Relaxed structures from a DFT study of interstitial Na at the antiphase boundary on (110) in InP (F-43m)

They can include metastable forms and reference structures, such as a clean host or a free molecule. Learned potentials proposed many of the starting structures, and made any amorphous part.

A guest at one site (In96NaP96, charge +1), relaxed in r2SCAN:
193
Lattice="0 11.8138 0 -12.5304 0 0 0 0 33.4291" pbc="T T T"
P -8.354 10.597 0.881
P -12.528 4.762 0.994
P -8.354 4.766 1
P -4.18 4.762 0.995
In -2.089 9.225 1.049
P -12.523 10.684 0.993
P -4.186 10.684 0.993
In -10.437 3.288 1.074
In -6.271 3.288 1.074
In -2.089 3.291 1.069
In -10.472 9.162 1.053
In -6.236 9.162 1.053
In -8.354 0.216 2.908
In -4.164 6.291 3.025
In -0.014 6.292 3.024
In -12.527 0.336 3.076
In -4.181 0.336 3.076
In -8.354 6.236 3.077
P -10.428 1.815 3.193
P -6.28 1.815 3.193
P -2.089 1.812 3.169
P -10.434 7.725 3.179
P -6.274 7.725 3.179
P -2.089 7.767 3.154
P -8.354 4.75 5.159
P -4.067 4.883 5.151
P -0.111 4.883 5.151
P -8.354 10.704 5.159
P -4.177 10.687 5.158
P 0 10.687 5.158
Na -8.354 1.788 5.269
In -2.089 3.272 5.274
In -10.625 3.446 5.268
In -6.083 3.446 5.269
In -10.446 9.222 5.272
In -6.262 9.222 5.272
In -2.089 9.223 5.275
In -12.523 0.187 7.343
In -4.186 0.187 7.343
P -10.434 1.737 7.35
P -6.275 1.737 7.35
In -8.354 6.088 7.349
P -2.089 1.721 7.365
In -4.166 6.129 7.386
In -0.012 6.129 7.386
P -10.435 7.641 7.359
P -6.273 7.641 7.359
P -2.089 7.669 7.383
In -8.355 0.053 7.516
P -10.437 2.701 9.352
P -6.271 2.702 9.352
P -2.089 2.706 9.352
In -12.528 4.236 9.385
In -8.354 4.244 9.39
In -4.18 4.236 9.385
P -10.468 8.582 9.369
P -6.241 8.583 9.369
P -2.089 8.638 9.375
In -12.528 10.165 9.392
In -4.181 10.166 9.392
In -8.354 10.031 9.533
In -10.45 1.132 11.456
In -6.258 1.133 11.456
In -2.089 1.134 11.452
In -10.451 7.013 11.471
In -6.258 7.013 11.471
In -2.089 7.041 11.455
P -8.354 5.563 11.566
P -4.168 5.559 11.562
P -0.01 5.559 11.562
P -8.354 11.487 11.599
P -4.176 11.48 11.567
P -0.001 11.48 11.567
P -10.443 2.625 13.541
P -6.265 2.625 13.542
P -2.089 2.62 13.543
P -10.444 8.529 13.541
P -6.264 8.529 13.541
P -2.089 8.53 13.542
In -8.354 4.094 13.649
In -4.174 4.093 13.647
In -0.004 4.093 13.647
In -4.176 10.003 13.646
In -0.002 10.003 13.646
In -8.354 9.997 13.669
In -10.444 1.145 15.641
In -6.264 1.145 15.641
In -2.089 1.142 15.642
In -10.444 7.051 15.643
In -6.265 7.051 15.643
In -2.089 7.053 15.642
P -8.354 5.58 15.714
P -4.176 5.579 15.713
P -0.001 5.579 15.713
P -8.354 11.488 15.725
P -4.178 11.484 15.714
P 0 11.484 15.714
P -10.443 2.626 17.724
P -6.265 2.626 17.724
P -2.089 2.625 17.723
P -10.442 8.532 17.725
P -6.266 8.532 17.725
P -2.089 8.533 17.724
In -8.354 4.098 17.806
In -4.177 4.098 17.805
In -0.001 4.098 17.805
In -8.354 10.004 17.813
In -4.177 10.005 17.807
In 0 10.005 17.807
In -10.443 1.142 19.8
In -6.265 1.142 19.8
In -2.089 1.141 19.8
In -10.443 7.047 19.8
In -6.265 7.047 19.8
In -2.089 7.049 19.8
P -8.354 5.576 19.896
P -4.177 5.576 19.895
P -0.001 5.576 19.895
P -8.354 11.485 19.899
P -4.177 11.484 19.896
P 0 11.484 19.896
P -10.443 2.616 21.872
P -6.265 2.616 21.872
P -2.089 2.615 21.872
P -10.443 8.522 21.871
P -6.266 8.522 21.871
P -2.089 8.523 21.872
In -8.354 4.079 21.988
In -4.177 4.079 21.987
In -0.001 4.079 21.987
In -8.354 9.985 21.987
In -4.178 9.986 21.987
In 0 9.986 21.987
In -10.443 1.287 24.048
In -6.265 1.287 24.048
In -2.089 1.286 24.048
In -10.442 7.192 24.047
In -6.266 7.192 24.047
In -2.089 7.193 24.048
P -8.354 5.658 24.071
P -4.177 5.658 24.07
P -0.001 5.658 24.07
P -8.354 11.566 24.067
P -4.177 11.566 24.07
P 0 11.565 24.07
In -10.443 3.143 26.077
In -6.265 3.143 26.077
In -2.089 3.142 26.076
P -8.354 4.678 26.06
P -4.177 4.678 26.059
P -0.001 4.678 26.059
In -10.443 9.049 26.074
In -6.265 9.049 26.074
In -2.089 9.05 26.076
P -8.354 10.585 26.054
P -4.178 10.585 26.059
P 0 10.585 26.059
In -8.354 0.354 28.124
In -4.178 0.351 28.136
In 0 0.351 28.136
In -8.354 6.26 28.136
In -4.175 6.259 28.135
In -0.002 6.259 28.135
P -10.443 1.816 28.26
P -6.265 1.816 28.26
P -2.089 1.812 28.256
P -10.443 7.722 28.256
P -6.264 7.722 28.256
P -2.089 7.725 28.258
P -8.354 4.764 30.234
P -4.173 4.76 30.23
P -0.005 4.76 30.23
P -8.354 10.665 30.214
P -4.176 10.672 30.237
P -0.001 10.672 30.237
In -10.443 3.295 30.326
In -6.265 3.295 30.326
In -2.089 3.283 30.325
In -10.446 9.197 30.323
In -6.261 9.197 30.323
In -2.089 9.196 30.328
In -12.529 0.34 32.32
In -4.179 0.34 32.32
In -8.354 0.355 32.273
In -8.354 6.235 32.325
In -4.17 6.232 32.317
In -0.008 6.233 32.317
P -10.443 1.816 32.413
P -6.265 1.816 32.413
P -2.089 1.811 32.414
P -10.449 7.701 32.396
P -6.259 7.701 32.396
P -2.089 7.717 32.413

A guest at one site (In96NaP96, charge +1), relaxed in r2SCAN:
193
Lattice="0 11.8138 0 -12.5304 0 0 0 0 33.4291" pbc="T T T"
P -8.359 4.764 1.006
P -4.183 4.759 1.005
P -0.007 4.764 1.006
P -8.354 10.648 1.022
P -0.013 10.648 1.022
P -4.183 10.665 1.006
In -10.448 3.303 1.146
In -6.274 3.288 1.098
In -2.093 3.288 1.099
In -10.448 9.183 1.094
In -6.264 9.18 1.102
In -2.102 9.18 1.102
In -8.355 0.331 3.095
In -4.182 0.33 3.09
In -0.01 0.331 3.095
In -8.358 6.243 3.093
In -4.182 6.231 3.093
In -0.007 6.243 3.093
P -10.448 1.799 3.205
P -6.27 1.806 3.182
P -2.095 1.806 3.182
P -10.448 7.712 3.185
P -6.266 7.708 3.189
P -2.099 7.708 3.189
P -8.358 4.764 5.159
P -4.182 4.76 5.162
P -0.005 4.764 5.159
P -8.357 10.67 5.163
P -4.182 10.673 5.161
P -0.006 10.67 5.163
In -10.447 3.302 5.295
In -6.271 3.299 5.283
In -2.093 3.299 5.283
In -10.447 9.208 5.282
In -6.268 9.208 5.284
In -2.095 9.208 5.284
In -8.357 0.183 7.344
In -4.181 0.184 7.343
In -0.004 0.183 7.344
In -8.357 6.091 7.341
In -4.181 6.09 7.343
In -0.004 6.091 7.341
P -10.446 1.719 7.365
P -6.269 1.719 7.36
P -2.092 1.719 7.36
P -10.446 7.626 7.358
P -6.268 7.626 7.36
P -2.093 7.626 7.36
P -6.269 2.7 9.349
P -2.092 2.7 9.349
P -10.446 8.606 9.348
P -6.268 8.606 9.349
P -2.092 8.606 9.349
P -10.446 2.7 9.352
In -8.357 4.235 9.371
In -4.18 4.234 9.371
In -0.004 4.235 9.371
In -8.357 10.14 9.371
In -4.18 10.141 9.371
In -0.004 10.14 9.371
In -10.445 1.119 11.432
In -6.269 1.12 11.431
In -2.091 1.12 11.431
In -10.445 7.027 11.431
In -6.268 7.027 11.431
In -2.092 7.027 11.432
P -8.356 5.564 11.547
P -4.18 5.563 11.547
P -0.004 5.564 11.547
P -8.357 11.47 11.547
P -4.18 11.471 11.547
P -0.003 11.47 11.547
P -10.445 2.619 13.52
P -6.268 2.618 13.523
P -2.092 2.618 13.523
P -10.445 8.524 13.523
P -6.268 8.524 13.523
P -2.092 8.524 13.523
In -8.356 4.09 13.619
In -4.18 4.089 13.619
In -0.004 4.09 13.619
In -8.356 9.995 13.618
In -4.18 9.996 13.618
In -0.004 9.995 13.618
In -10.445 1.138 15.606
In -6.269 1.138 15.612
In -2.092 1.138 15.612
In -10.445 7.046 15.613
In -6.268 7.046 15.613
In -2.092 7.046 15.613
P -8.357 5.574 15.695
P -4.18 5.572 15.695
P -0.004 5.574 15.695
P -8.357 11.48 15.694
P -4.18 11.48 15.694
P -0.003 11.48 15.694
P -10.446 2.622 17.694
P -6.27 2.618 17.705
P -2.092 2.618 17.705
P -10.446 8.527 17.705
P -6.268 8.526 17.706
P -2.093 8.526 17.706
In -8.356 4.093 17.777
In -4.181 4.09 17.776
In -0.006 4.093 17.777
In -8.356 9.999 17.776
In -4.18 10 17.777
In -0.005 9.999 17.776
In -10.446 1.131 19.75
In -6.268 1.136 19.773
In -2.094 1.136 19.773
In -10.447 7.042 19.77
In -6.266 7.04 19.772
In -2.097 7.04 19.772
P -8.358 5.572 19.877
P -4.181 5.567 19.876
P -0.005 5.573 19.877
P -8.356 11.477 19.878
P -4.181 11.478 19.877
P -0.006 11.477 19.878
P -10.446 2.621 21.82
P -6.269 2.614 21.851
P -2.094 2.614 21.851
P -10.448 8.51 21.853
P -6.262 8.506 21.857
P -2.103 8.506 21.857
In -8.351 9.961 21.948
In -0.014 9.961 21.948
In -8.35 4.08 21.963
In -4.181 4.081 21.966
In -0.012 4.08 21.963
In -4.182 9.988 21.964
In -10.45 1.165 23.886
In -6.277 1.299 24.027
In -2.094 1.299 24.027
In -10.447 7.192 24.029
In -6.273 7.184 24.034
In -2.09 7.184 24.034
P -8.337 11.53 24.05
P -0.033 11.53 24.05
P -4.185 11.585 24.044
P -8.363 5.649 24.067
P 0 5.649 24.067
P -4.182 5.653 24.066
In -10.452 2.999 25.904
In -6.259 9.077 26.033
In -2.105 9.077 26.033
P -4.182 10.617 26.036
In -6.282 3.135 26.076
In -2.089 3.135 26.076
P -8.371 4.684 26.069
P -4.185 4.669 26.054
P 0 4.684 26.069
In -10.447 9.034 26.07
P -12.528 10.588 26.06
P -8.366 10.588 26.06
In -8.357 0.355 28.146
In -4.184 0.357 28.144
In -0.01 0.355 28.146
Na -10.449 4.735 28.15
In -4.185 6.22 28.145
In -8.179 6.393 28.15
In -0.191 6.392 28.15
P -10.449 1.837 28.261
P -6.272 1.821 28.261
P -2.095 1.821 28.261
P -10.45 7.697 28.26
P -6.164 7.83 28.268
P -2.207 7.83 28.268
P -12.523 4.763 30.227
P -8.375 4.763 30.226
P -4.184 4.76 30.249
P -8.37 10.673 30.24
P 0.001 10.672 30.24
In -6.277 3.284 30.343
In -2.092 3.284 30.343
In -10.45 9.183 30.342
P -4.184 10.714 30.264
In -6.26 9.239 30.394
In -2.11 9.239 30.394
In -10.449 3.164 30.512
In -8.365 6.236 32.345
In -0.002 6.236 32.345
In -8.331 0.296 32.366
In -0.037 0.296 32.366
In -4.184 0.358 32.369
P -6.281 1.818 32.426
P -2.087 1.818 32.426
In -4.184 6.238 32.35
P -10.449 7.714 32.419
P -6.274 7.71 32.424
P -2.093 7.71 32.424
P -10.449 1.731 32.538

A guest at one site (In96NaP96, charge +1), relaxed in r2SCAN:
193
Lattice="0 11.8138 0 -12.5304 0 0 0 0 33.4291" pbc="T T T"
P -8.353 4.754 0.985
P -4.177 4.758 0.995
P 0.001 4.758 0.995
P -8.353 10.663 0.996
P -4.176 10.664 0.996
P 0 10.664 0.997
In -10.443 3.283 1.068
In -6.263 3.283 1.068
In -2.088 3.286 1.067
In -10.443 9.191 1.066
In -6.264 9.191 1.066
In -2.088 9.19 1.067
In -8.353 6.246 3.041
In -8.353 0.335 3.061
In -4.173 0.336 3.062
In -0.003 0.336 3.062
In -4.175 6.24 3.064
In -0.001 6.24 3.064
P -10.442 1.804 3.168
P -6.264 1.804 3.168
P -2.088 1.809 3.166
P -10.443 7.713 3.168
P -6.263 7.713 3.168
P -2.088 7.712 3.167
P -8.354 4.755 5.111
P -4.176 4.762 5.142
P -0.001 4.762 5.142
P -8.354 10.68 5.144
P -4.167 10.683 5.148
P -0.009 10.683 5.148
In -10.45 9.229 5.238
In -6.257 9.229 5.238
In -10.45 3.296 5.253
In -6.257 3.296 5.253
In -2.088 3.295 5.257
In -2.088 9.201 5.255
In -8.354 6.211 7.177
In -12.528 0.192 7.325
In -8.354 0.185 7.32
In -4.18 0.192 7.325
In -12.527 6.077 7.317
In -4.181 6.077 7.317
P -2.089 7.604 7.335
P -10.468 7.66 7.34
P -6.24 7.66 7.34
P -10.437 1.727 7.358
P -6.271 1.727 7.358
P -2.089 1.722 7.357
In -8.354 4.377 9.194
P -2.089 2.707 9.345
P -2.089 8.573 9.326
In -4.166 10.113 9.324
In -0.012 10.113 9.324
P -10.434 2.691 9.36
P -6.275 2.691 9.36
In -12.523 4.241 9.367
In -4.186 4.241 9.367
P -10.435 8.602 9.35
P -6.273 8.602 9.35
In -8.354 10.155 9.361
In -10.626 0.983 11.441
In -6.084 0.983 11.441
In -2.09 1.156 11.435
Na -8.355 2.641 11.44
In -10.447 7.02 11.437
In -6.263 7.02 11.437
In -2.089 7.019 11.434
P -8.355 5.538 11.551
P -4.178 5.555 11.552
P -0.001 5.555 11.552
P -4.068 11.359 11.559
P -0.111 11.359 11.559
P -8.355 11.492 11.551
P -10.429 2.613 13.517
P -6.281 2.613 13.517
P -2.09 2.616 13.54
P -10.435 8.517 13.531
P -6.275 8.517 13.531
In -12.528 4.092 13.633
In -4.182 4.092 13.633
P -2.09 8.475 13.555
In -8.355 10.006 13.633
In -4.165 9.95 13.685
In -0.015 9.95 13.685
In -8.355 4.211 13.802
In -10.439 1.14 15.636
In -6.272 1.14 15.636
In -2.09 1.137 15.641
P -12.524 5.557 15.717
P -4.187 5.557 15.717
In -2.09 7.017 15.66
In -10.474 7.08 15.657
In -6.237 7.08 15.656
P -8.355 11.476 15.71
P -4.181 11.48 15.715
P 0.001 11.48 15.715
P -8.355 5.645 15.828
P -10.445 2.611 17.726
P -6.266 2.611 17.726
P -2.09 2.617 17.724
P -10.45 8.541 17.742
P -6.261 8.541 17.742
P -2.09 8.524 17.726
In -4.18 4.088 17.818
In 0 4.088 17.818
In -8.355 10.006 17.814
In -4.171 10.009 17.822
In -0.009 10.009 17.822
In -8.355 4.073 17.866
In -10.445 1.133 19.813
In -6.266 1.133 19.813
In -2.09 1.145 19.813
In -10.448 7.044 19.815
In -6.263 7.045 19.815
In -2.09 7.046 19.81
P -8.355 5.577 19.925
P -4.177 5.57 19.902
P -0.003 5.57 19.902
P -8.355 11.477 19.905
P -4.174 11.482 19.909
P -0.006 11.482 19.909
P -10.444 2.611 21.879
P -6.266 2.611 21.879
P -2.09 2.616 21.882
P -10.445 8.519 21.882
P -6.265 8.519 21.882
P -2.09 8.517 21.88
In -8.355 4.073 22.015
In -4.179 4.077 22.003
In -0.001 4.077 22.003
In -8.355 9.981 22.002
In -4.177 9.982 22.004
In -0.003 9.982 22.004
In -10.444 1.285 24.061
In -6.266 1.285 24.061
In -2.09 1.286 24.062
P -8.355 5.657 24.085
P -4.178 5.657 24.079
P -0.001 5.657 24.079
In -10.443 7.192 24.064
In -6.266 7.193 24.064
In -2.089 7.191 24.063
P -8.355 11.563 24.078
P -4.177 11.563 24.079
P -0.002 11.563 24.079
In -10.443 3.141 26.091
In -6.266 3.141 26.091
In -2.089 3.142 26.09
P -8.354 4.676 26.072
P -4.178 4.676 26.068
P -0.001 4.676 26.068
In -10.443 9.05 26.091
In -6.266 9.05 26.091
In -2.089 9.048 26.09
P -8.354 10.584 26.068
P -4.177 10.584 26.069
P -0.001 10.584 26.069
In -8.354 0.349 28.151
In -4.177 0.349 28.151
In -0.001 0.349 28.151
In -8.354 6.257 28.151
In -4.177 6.256 28.151
In 0 6.256 28.151
P -10.443 1.812 28.267
P -6.265 1.812 28.267
P -2.089 1.813 28.267
P -10.442 7.72 28.267
P -6.265 7.72 28.267
P -2.089 7.719 28.266
P -8.354 4.757 30.24
P -4.177 4.758 30.243
P 0 4.759 30.243
P -8.354 10.666 30.242
P -4.176 10.666 30.243
P 0 10.666 30.243
In -10.442 3.286 30.338
In -6.265 3.286 30.338
In -2.088 3.287 30.338
In -10.442 9.195 30.338
In -6.265 9.195 30.338
In -2.088 9.194 30.338
In -8.353 0.33 32.333
In -4.176 0.33 32.333
In 0 0.33 32.333
In -8.353 6.238 32.326
In -4.177 6.238 32.332
In 0.001 6.238 32.332
P -10.442 1.802 32.415
P -6.265 1.802 32.415
P -2.088 1.804 32.415
P -10.442 7.71 32.413
P -6.265 7.71 32.413
P -2.088 7.71 32.414

A guest at one site (In96NaP96, charge +1), relaxed in r2SCAN:
193
Lattice="0 11.8138 0 -12.5304 0 0 0 0 33.4291" pbc="T T T"
P -8.354 4.757 1.007
P -4.177 4.757 1.007
P -0.001 4.755 1.01
P -8.353 10.664 1.007
P -4.178 10.664 1.007
P -0.001 10.664 1.007
In -10.442 3.284 1.086
In -6.266 3.285 1.087
In -2.09 3.284 1.086
In -10.442 9.193 1.088
In -6.266 9.191 1.087
In -2.089 9.193 1.088
In -8.354 0.335 3.081
In -4.178 0.335 3.08
In -0.001 0.336 3.08
In -8.355 6.242 3.081
In -4.177 6.242 3.081
In -0.001 6.243 3.08
P -10.442 1.806 3.178
P -6.266 1.807 3.178
P -2.09 1.806 3.178
P -10.443 7.714 3.178
P -6.266 7.713 3.178
P -2.089 7.714 3.178
P -0.001 4.766 5.15
P -8.355 4.768 5.154
P -4.177 4.768 5.154
P -8.353 10.675 5.154
P -4.178 10.675 5.154
P -0.001 10.676 5.154
In -10.442 3.304 5.267
In -6.266 3.305 5.267
In -2.089 3.304 5.267
In -10.442 9.213 5.266
In -6.266 9.211 5.267
In -2.089 9.213 5.266
In -8.353 0.192 7.328
In -4.179 0.192 7.327
In -0.001 0.191 7.328
In -8.355 6.099 7.327
In -4.177 6.099 7.327
In -0.001 6.101 7.319
P -10.442 1.725 7.353
P -6.266 1.728 7.352
P -2.09 1.725 7.353
P -10.442 7.634 7.35
P -6.266 7.632 7.353
P -2.089 7.634 7.35
P -10.442 2.705 9.343
P -6.266 2.711 9.34
P -2.089 2.705 9.343
In -0.001 4.239 9.337
P -10.441 8.614 9.34
P -6.266 8.61 9.343
P -2.09 8.614 9.34
In -8.356 4.244 9.356
In -4.176 4.244 9.356
In -8.352 10.148 9.354
In -4.18 10.148 9.354
In -0.001 10.148 9.355
In -10.44 1.12 11.417
In -6.266 1.134 11.415
In -2.091 1.12 11.417
In -10.436 7.033 11.413
In -6.266 7.032 11.421
In -2.095 7.032 11.413
P -8.353 5.565 11.543
P -4.178 5.565 11.543
P 0 5.574 11.514
P -8.348 11.478 11.535
P -4.183 11.478 11.535
P 0 11.475 11.538
P -10.439 2.608 13.525
P -6.265 2.615 13.525
P -2.092 2.608 13.525
In 0 4.068 13.547
P -10.434 8.545 13.502
P -6.265 8.523 13.525
P -2.096 8.545 13.502
In -8.355 4.087 13.607
In -4.175 4.087 13.607
In -8.344 10.011 13.604
In -4.186 10.011 13.604
In 0 10.007 13.609
In -10.446 1.142 15.624
In -6.265 1.138 15.614
In -2.084 1.142 15.624
P 0 5.661 15.554
In -6.265 7.02 15.598
In -10.402 7.089 15.592
In -2.128 7.089 15.593
P -8.361 5.559 15.696
P -4.17 5.559 15.695
P -8.356 11.48 15.7
P -4.175 11.48 15.7
P 0 11.478 15.699
In 0 4.24 17.583
P -10.464 2.615 17.738
P -6.265 2.621 17.707
P -2.067 2.615 17.738
P -10.45 8.516 17.72
P -6.265 8.479 17.7
P -2.08 8.516 17.72
In -8.341 9.957 17.747
In -4.19 9.957 17.747
In -8.362 4.093 17.791
In -4.169 4.093 17.791
In 0 10.007 17.786
In -10.263 1.001 19.797
In -2.267 1 19.797
In -6.265 1.168 19.79
Na 0 2.63 19.849
In -10.443 7.031 19.797
In -6.265 7.028 19.797
In -2.088 7.032 19.797
P 0 5.539 19.887
P -8.356 5.559 19.894
P -4.175 5.559 19.894
P -8.249 11.371 19.895
P -4.282 11.371 19.895
P 0 11.492 19.893
P -10.456 2.6 21.862
P -6.265 2.604 21.881
P -2.075 2.6 21.862
P -10.452 8.506 21.873
P -6.266 8.473 21.892
P -2.079 8.506 21.873
In -8.357 4.072 21.992
In -4.173 4.072 21.992
In -8.345 9.938 22.043
In -4.186 9.938 22.043
In 0 9.988 21.998
In 0 4.194 22.185
In -10.446 1.288 24.066
In -6.266 1.283 24.068
In -2.085 1.288 24.066
P -8.355 5.638 24.083
P -4.176 5.638 24.083
In -10.397 7.228 24.085
In -6.266 7.169 24.084
In -2.134 7.228 24.085
P -8.356 11.56 24.084
P -4.175 11.56 24.084
P 0 11.56 24.081
P 0 5.742 24.188
In -10.438 3.138 26.108
In -6.266 3.137 26.103
In -2.094 3.138 26.108
P -8.355 4.672 26.079
P -4.177 4.672 26.079
P -0.001 4.674 26.122
In -6.266 9.045 26.102
In -10.434 9.067 26.123
In -2.098 9.067 26.123
P -8.346 10.594 26.08
P -4.185 10.594 26.08
P -0.001 10.587 26.074
In -0.001 0.346 28.171
In -8.35 0.353 28.175
In -4.182 0.352 28.174
In -8.353 6.255 28.17
In -4.179 6.255 28.17
In -0.001 6.263 28.199
P -10.443 1.81 28.278
P -6.266 1.819 28.28
P -2.089 1.81 28.278
P -10.44 7.722 28.282
P -6.266 7.72 28.276
P -2.091 7.722 28.282
P -8.355 4.76 30.255
P -4.177 4.76 30.255
P -0.001 4.755 30.268
P -8.353 10.666 30.255
P -4.179 10.665 30.255
P -0.001 10.664 30.255
In -10.441 3.286 30.357
In -6.266 3.291 30.359
In -2.091 3.286 30.357
In -10.441 9.196 30.36
In -6.266 9.192 30.356
In -2.091 9.196 30.36
In -8.353 0.331 32.352
In -4.179 0.331 32.352
In -0.001 0.331 32.352
P -10.442 1.802 32.425
P -6.266 1.805 32.426
P -2.09 1.802 32.425
In -8.355 6.238 32.353
In -4.177 6.238 32.352
In -0.001 6.239 32.36
P -10.443 7.711 32.428
P -6.266 7.71 32.426
P -2.089 7.711 32.428

A guest at one site (In96NaP96, charge +1), relaxed in r2SCAN:
193
Lattice="0 11.8138 0 -12.5304 0 0 0 0 33.4291" pbc="T T T"
P -8.353 4.762 1.011
P -4.177 4.762 1.011
P 0 4.762 1.011
P -8.354 10.669 1.011
P -4.177 10.669 1.011
P 0 10.667 1.015
In -10.442 3.291 1.095
In -6.265 3.289 1.093
In -2.089 3.291 1.095
In -10.441 9.196 1.094
In -6.265 9.197 1.094
In -2.089 9.196 1.094
In -8.354 0.339 3.086
In -4.177 0.34 3.086
In 0 0.34 3.088
In -8.353 6.246 3.087
In -4.177 6.246 3.086
In 0 6.246 3.086
P -10.442 1.811 3.183
P -6.265 1.81 3.182
P -2.089 1.811 3.183
P -10.442 7.717 3.182
P -6.265 7.718 3.182
P -2.089 7.717 3.182
P -8.353 4.771 5.157
P -4.177 4.771 5.157
P 0 4.771 5.157
P -8.354 10.678 5.157
P -4.177 10.678 5.157
P 0 10.678 5.157
In -10.442 3.309 5.273
In -6.265 3.308 5.273
In -2.089 3.309 5.273
In -10.442 9.215 5.273
In -6.265 9.215 5.273
In -2.089 9.215 5.273
In -8.354 0.194 7.332
In -4.177 0.194 7.332
In 0 0.194 7.331
In -8.353 6.101 7.332
In -4.178 6.101 7.332
In 0 6.101 7.332
P -10.442 1.728 7.353
P -6.265 1.728 7.354
P -2.089 1.728 7.353
P -10.442 7.635 7.354
P -6.266 7.636 7.354
P -2.089 7.635 7.354
P -10.442 2.709 9.342
P -6.266 2.708 9.343
P -2.089 2.709 9.342
P -10.443 8.615 9.343
P -6.266 8.616 9.343
P -2.089 8.615 9.343
In -8.354 4.244 9.359
In -4.178 4.244 9.358
In -0.001 4.244 9.358
In -0.001 10.15 9.356
In -8.354 10.15 9.359
In -4.177 10.15 9.358
In -10.442 1.127 11.415
In -6.266 1.126 11.418
In -2.09 1.127 11.415
In -10.442 7.034 11.417
In -6.266 7.034 11.418
In -2.09 7.034 11.418
P -8.354 5.571 11.539
P -4.178 5.571 11.539
P -0.001 5.571 11.539
P -8.355 11.477 11.54
P -4.177 11.477 11.54
P -0.001 11.479 11.535
P -10.443 2.626 13.51
P -6.266 2.622 13.515
P -2.089 2.625 13.511
P -10.442 8.529 13.515
P -6.266 8.532 13.514
P -2.09 8.529 13.515
In -8.352 4.095 13.605
In -4.18 4.095 13.605
In -0.001 4.097 13.606
In -8.354 10.002 13.606
In -4.178 10.002 13.606
In -0.001 10 13.597
In -10.438 1.144 15.591
In -6.266 1.147 15.601
In -2.094 1.144 15.591
In -10.439 7.047 15.598
In -2.093 7.047 15.598
In -6.266 7.055 15.6
P -8.35 5.578 15.685
P -4.182 5.578 15.685
P -0.001 5.58 15.688
P -8.353 11.486 15.687
P -4.179 11.486 15.687
P -0.001 11.491 15.674
P -10.437 2.638 17.68
P -6.266 2.62 17.702
P -2.095 2.638 17.68
P -10.43 8.525 17.696
P -6.266 8.53 17.699
P -2.102 8.525 17.696
In -0.001 9.967 17.712
In -8.342 4.107 17.769
In -4.19 4.107 17.769
In -0.001 4.102 17.768
In -8.347 10.008 17.766
In -4.185 10.008 17.766
In -10.384 1.15 19.724
In -2.148 1.15 19.724
In -6.266 1.153 19.778
In -10.428 7.05 19.768
In -2.104 7.05 19.768
In -6.266 7.063 19.777
P -0.001 11.439 19.826
P -8.345 5.575 19.875
P -4.187 5.575 19.875
P -0.001 5.597 19.857
P -8.337 11.469 19.882
P -4.195 11.469 19.882
P -6.266 2.602 21.875
P -10.404 2.655 21.871
P -2.129 2.655 21.871
P -10.415 8.492 21.867
P -6.266 8.516 21.869
P -2.117 8.492 21.867
Na -0.001 1.124 21.962
In -8.306 4.125 21.99
In -4.227 4.125 21.99
In -0.001 4.197 21.986
In -0.001 9.878 21.977
In -8.347 9.989 21.986
In -4.185 9.989 21.986
In -10.366 1.306 24.132
In -6.266 1.299 24.074
In -2.166 1.306 24.133
P -8.348 5.669 24.089
P -4.184 5.669 24.089
P -0.001 5.696 24.099
In -10.426 7.212 24.076
In -6.266 7.218 24.068
In -2.105 7.212 24.076
P -8.332 11.548 24.084
P -4.2 11.548 24.084
P -0.001 11.522 24.144
In -6.266 3.148 26.109
In -10.435 3.177 26.139
In -2.096 3.177 26.139
P -8.344 4.695 26.081
P -4.188 4.695 26.081
P 0 4.693 26.076
In -10.427 9.05 26.119
In -6.266 9.052 26.115
In -2.105 9.05 26.12
P -8.348 10.593 26.087
P -4.183 10.593 26.087
P -0.001 10.57 26.128
In -8.35 0.359 28.178
In -4.181 0.359 28.178
In 0 0.365 28.2
In -8.349 6.263 28.183
In -4.182 6.263 28.183
In 0 6.263 28.182
P -10.44 1.824 28.29
P -6.265 1.826 28.283
P -2.091 1.824 28.29
P -10.44 7.722 28.288
P -6.265 7.729 28.287
P -2.091 7.722 28.288
P -8.353 4.764 30.262
P -4.178 4.764 30.262
P 0 4.764 30.262
P -8.354 10.673 30.258
P -4.176 10.673 30.258
P 0 10.669 30.268
In -10.441 3.296 30.372
In -6.265 3.293 30.366
In -2.089 3.296 30.372
In -10.44 9.2 30.365
In -6.265 9.203 30.365
In -2.09 9.2 30.365
In -8.354 0.336 32.359
In -4.177 0.336 32.359
In 0 0.336 32.365
P -10.442 1.808 32.434
P -6.265 1.808 32.431
P -2.088 1.808 32.434
In -8.353 6.244 32.36
In -4.178 6.244 32.36
In 0 6.245 32.36
P -10.442 7.716 32.431
P -6.265 7.718 32.431
P -2.089 7.716 32.432
